Relaxed structures: Ti4Ru

Films of Ti4Ru with (10-10) faces were cut to different thicknesses. Each has the bulk's composition, and bare surfaces. Indices refer to the conventional cell of the ordered crystal (R-3m). On the cubic axes of the simpler crystal in which Ti and Ru aren't told apart, (10-10) is of the type {211}. The in-plane lattice was held at the bulk's, and all atoms relaxed.

Ti4Ru (R-3m), relaxed in r2SCAN+D3(BJ):
{"group": "R-3m", "cell": {"a": 4.43, "c": 13.779}, "sites": [["Ru", "3a", 0, 0, 0], ["Ti", "6c", 0, 0, 0.182], ["Ti", "6c", 0, 0, 0.3972]]}

The (10-10) surface of Ti4Ru (R-3m), 5.1 Å film, relaxed in r2SCAN:
20
Lattice="13.8638 0 0 0 4.4609 0 0 0 16.8276" pbc="T T F"
Ti 2.368 2.23 6.35
Ti 7.342 2.23 6.42
Ti 10.01 2.23 6.673
Ti 13.043 2.23 6.703
Ru 4.745 2.23 6.836
Ti 3.75 0 7.756
Ti 11.836 0 7.834
Ti 0.953 0 7.853
Ti 6.642 0 7.864
Ru 9.239 0 7.882
Ru 0.004 2.23 8.945
Ti 2.601 2.23 8.963
Ti 8.29 2.23 8.975
Ti 11.271 2.23 8.994
Ti 5.493 2.23 9.072
Ru 4.497 0 9.991
Ti 10.064 0 10.125
Ti 13.097 0 10.155
Ti 1.901 0 10.408
Ti 6.875 0 10.477

The (10-10) surface of Ti4Ru (R-3m), 5.1 Å film, relaxed in PBEsol:
20
Lattice="13.7146 0 0 0 4.4197 0 0 0 16.8276" pbc="T T F"
Ti 2.268 2.21 6.407
Ti 7.25 2.21 6.449
Ti 9.923 2.21 6.685
Ti 12.884 2.21 6.704
Ru 4.675 2.21 6.846
Ti 3.699 0 7.756
Ti 6.553 0 7.848
Ti 11.737 0 7.835
Ti 0.93 0 7.871
Ru 9.137 0 7.882
Ru 0.006 2.21 8.945
Ti 2.59 2.21 8.98
Ti 8.213 2.21 8.956
Ti 11.121 2.21 8.992
Ti 5.444 2.21 9.072
Ru 4.468 0 9.981
Ti 9.973 0 10.124
Ti 12.935 0 10.143
Ti 1.893 0 10.379
Ti 6.875 0 10.421

The (10-10) surface of Ti4Ru (R-3m), 6.4 Å film, relaxed in r2SCAN:
25
Lattice="13.8638 0 0 0 4.4609 0 0 0 18.1035" pbc="T T F"
Ti 2.182 2.23 6.446
Ti 7.232 2.23 6.461
Ti 10.04 2.23 6.599
Ti 13.096 2.23 6.725
Ru 4.631 2.23 6.891
Ti 6.656 0 7.706
Ti 11.731 0 7.656
Ti 0.94 0 7.819
Ti 3.732 0 7.789
Ru 9.216 0 7.77
Ti 8.316 2.23 9.003
Ti 11.269 2.23 9.032
Ru 0 2.23 9.052
Ti 2.595 2.23 9.072
Ti 5.548 2.23 9.101
Ru 4.648 0 10.333
Ti 10.131 0 10.315
Ti 12.924 0 10.285
Ti 2.133 0 10.448
Ti 7.208 0 10.397
Ru 9.233 2.23 11.212
Ti 0.768 2.23 11.378
Ti 3.824 2.23 11.504
Ti 6.632 2.23 11.643
Ti 11.682 2.23 11.657

The (10-10) surface of Ti4Ru (R-3m), 6.4 Å film, relaxed in PBEsol:
25
Lattice="13.7146 0 0 0 4.4197 0 0 0 18.1035" pbc="T T F"
Ti 2.063 2.21 6.538
Ti 7.108 2.21 6.5
Ti 9.879 2.21 6.621
Ti 12.955 2.21 6.735
Ru 4.543 2.21 6.914
Ti 6.542 0 7.712
Ti 11.649 0 7.713
Ti 0.892 0 7.82
Ti 3.679 0 7.806
Ru 9.109 0 7.785
Ti 8.224 2.21 8.989
Ti 11.101 2.21 8.972
Ru 0 2.21 9.052
Ti 2.614 2.21 9.132
Ti 5.491 2.21 9.115
Ru 4.606 0 10.318
Ti 10.036 0 10.297
Ti 12.822 0 10.284
Ti 2.066 0 10.391
Ti 7.172 0 10.392
Ru 9.171 2.21 11.189
Ti 0.76 2.21 11.368
Ti 3.835 2.21 11.482
Ti 6.607 2.21 11.603
Ti 11.652 2.21 11.565

The (10-10) surface of Ti4Ru (R-3m), 7.7 Å film, relaxed in r2SCAN:
30
Lattice="13.8638 0 0 0 4.4609 0 0 0 19.3793" pbc="T T F"
Ti 2.288 2.23 6.37
Ti 7.285 2.23 6.416
Ti 10.047 2.23 6.614
Ti 13.058 2.23 6.708
Ru 4.729 2.23 6.897
Ti 11.712 0 7.644
Ti 6.672 0 7.712
Ti 0.954 0 7.781
Ti 3.746 0 7.804
Ru 9.188 0 7.801
Ti 2.545 2.23 8.959
Ti 8.352 2.23 8.967
Ti 11.309 2.23 8.986
Ru 13.854 2.23 9.004
Ti 5.565 2.23 9.078
Ti 12.921 0 10.301
Ti 2.077 0 10.42
Ru 4.631 0 10.375
Ti 7.176 0 10.394
Ti 10.134 0 10.412
Ti 0.875 2.23 11.575
Ti 3.668 2.23 11.598
Ru 9.297 2.23 11.579
Ti 6.773 2.23 11.736
Ti 11.813 2.23 11.667
Ru 13.756 0 12.482
Ti 5.428 0 12.672
Ti 8.438 0 12.765
Ti 2.333 0 13.009
Ti 11.2 0 12.964

The (10-10) surface of Ti4Ru (R-3m), 7.7 Å film, relaxed in PBEsol:
30
Lattice="13.7146 0 0 0 4.4197 0 0 0 19.3793" pbc="T T F"
Ti 2.187 2.21 6.429
Ti 7.185 2.21 6.484
Ti 9.91 2.21 6.657
Ti 12.935 2.21 6.725
Ru 4.648 2.21 6.912
Ti 6.57 0 7.738
Ti 11.619 0 7.679
Ti 0.932 0 7.781
Ti 3.699 0 7.808
Ru 9.092 0 7.831
Ru 0.003 2.21 9.013
Ti 2.541 2.21 8.99
Ti 8.254 2.21 8.994
Ti 11.168 2.21 8.983
Ti 5.486 2.21 9.094
Ti 12.8 0 10.286
Ti 2.031 0 10.389
Ru 4.569 0 10.367
Ti 7.118 0 10.396
Ti 10.032 0 10.385
Ru 9.195 2.21 11.548
Ti 0.872 2.21 11.571
Ti 3.64 2.21 11.599
Ti 11.716 2.21 11.641
Ti 6.667 2.21 11.7
Ru 13.638 0 12.467
Ti 5.352 0 12.655
Ti 8.376 0 12.723
Ti 11.101 0 12.895
Ti 2.384 0 12.95

The (10-10) surface of Ti4Ru (R-3m), 8.9 Å film, relaxed in r2SCAN:
35
Lattice="13.8638 0 0 0 4.4609 0 0 0 20.6552" pbc="T T F"
Ti 2.32 2.23 6.336
Ti 7.344 2.23 6.405
Ti 10.053 2.23 6.629
Ti 13.072 2.23 6.72
Ru 4.744 2.23 6.858
Ti 6.688 0 7.705
Ti 11.748 0 7.687
Ti 0.962 0 7.784
Ti 3.763 0 7.792
Ru 9.212 0 7.83
Ti 2.533 2.23 8.916
Ti 5.546 2.23 9.044
Ti 8.36 2.23 9
Ti 11.321 2.23 8.996
Ru 13.855 2.23 9.03
Ti 2.106 0 10.331
Ru 4.621 0 10.328
Ti 7.136 0 10.324
Ti 12.96 0 10.303
Ti 10.146 0 10.352
Ti 3.697 2.23 11.611
Ru 9.252 2.23 11.625
Ti 0.883 2.23 11.655
Ti 6.709 2.23 11.739
Ti 11.785 2.23 11.659
Ru 0.03 0 12.825
Ti 5.479 0 12.863
Ti 8.28 0 12.871
Ti 2.554 0 12.95
Ti 11.359 0 12.968
Ru 4.499 2.23 13.797
Ti 10.035 2.23 13.935
Ti 13.054 2.23 14.026
Ti 1.899 2.23 14.25
Ti 6.923 2.23 14.319

The (10-10) surface of Ti4Ru (R-3m), 8.9 Å film, relaxed in PBEsol:
35
Lattice="13.7146 0 0 0 4.4197 0 0 0 20.6552" pbc="T T F"
Ti 2.199 2.21 6.411
Ti 7.227 2.21 6.489
Ti 9.914 2.21 6.677
Ti 12.933 2.21 6.737
Ru 4.641 2.21 6.88
Ti 6.59 0 7.73
Ti 11.646 0 7.734
Ti 0.933 0 7.798
Ti 3.714 0 7.804
Ru 9.113 0 7.864
Ti 2.52 2.21 8.961
Ti 8.273 2.21 9.036
Ti 11.165 2.21 9.003
Ru 13.707 2.21 9.035
Ti 5.477 2.21 9.059
Ti 2.065 0 10.327
Ru 4.572 0 10.328
Ti 7.078 0 10.328
Ti 12.823 0 10.3
Ti 10.034 0 10.355
Ti 0.87 2.21 11.62
Ti 3.667 2.21 11.596
Ru 9.15 2.21 11.62
Ti 6.623 2.21 11.694
Ti 11.692 2.21 11.652
Ru 0.03 0 12.792
Ti 2.553 0 12.925
Ti 5.429 0 12.852
Ti 8.211 0 12.857
Ti 11.212 0 12.921
Ru 4.502 2.21 13.775
Ti 9.924 2.21 13.918
Ti 12.944 2.21 13.978
Ti 1.916 2.21 14.166
Ti 6.944 2.21 14.245

The (10-10) surface of Ti4Ru (R-3m), 8.9 Å film, relaxed in r2SCAN+D3(BJ):
35
Lattice="13.7826 0 0 0 4.4291 0 0 0 20.6552" pbc="T T F"
Ti 2.29 2.215 6.345
Ti 7.307 2.215 6.406
Ti 9.997 2.215 6.624
Ti 12.998 2.215 6.717
Ru 4.717 2.215 6.855
Ti 6.642 0 7.711
Ti 11.682 0 7.69
Ti 0.952 0 7.786
Ti 3.739 0 7.797
Ru 9.155 0 7.829
Ti 2.522 2.215 8.926
Ti 5.513 2.215 9.049
Ti 8.311 2.215 9.007
Ti 11.25 2.215 9.002
Ru 13.773 2.215 9.037
Ti 2.088 0 10.333
Ru 4.594 0 10.328
Ti 7.1 0 10.323
Ti 12.886 0 10.3
Ti 10.085 0 10.356
Ti 0.877 2.215 11.648
Ti 3.675 2.215 11.606
Ru 9.198 2.215 11.619
Ti 6.667 2.215 11.729
Ti 11.721 2.215 11.653
Ru 0.033 0 12.826
Ti 2.546 0 12.944
Ti 5.45 0 12.858
Ti 8.236 0 12.87
Ti 11.289 0 12.965
Ru 4.471 2.215 13.8
Ti 9.973 2.215 13.938
Ti 12.974 2.215 14.031
Ti 1.881 2.215 14.25
Ti 6.899 2.215 14.31
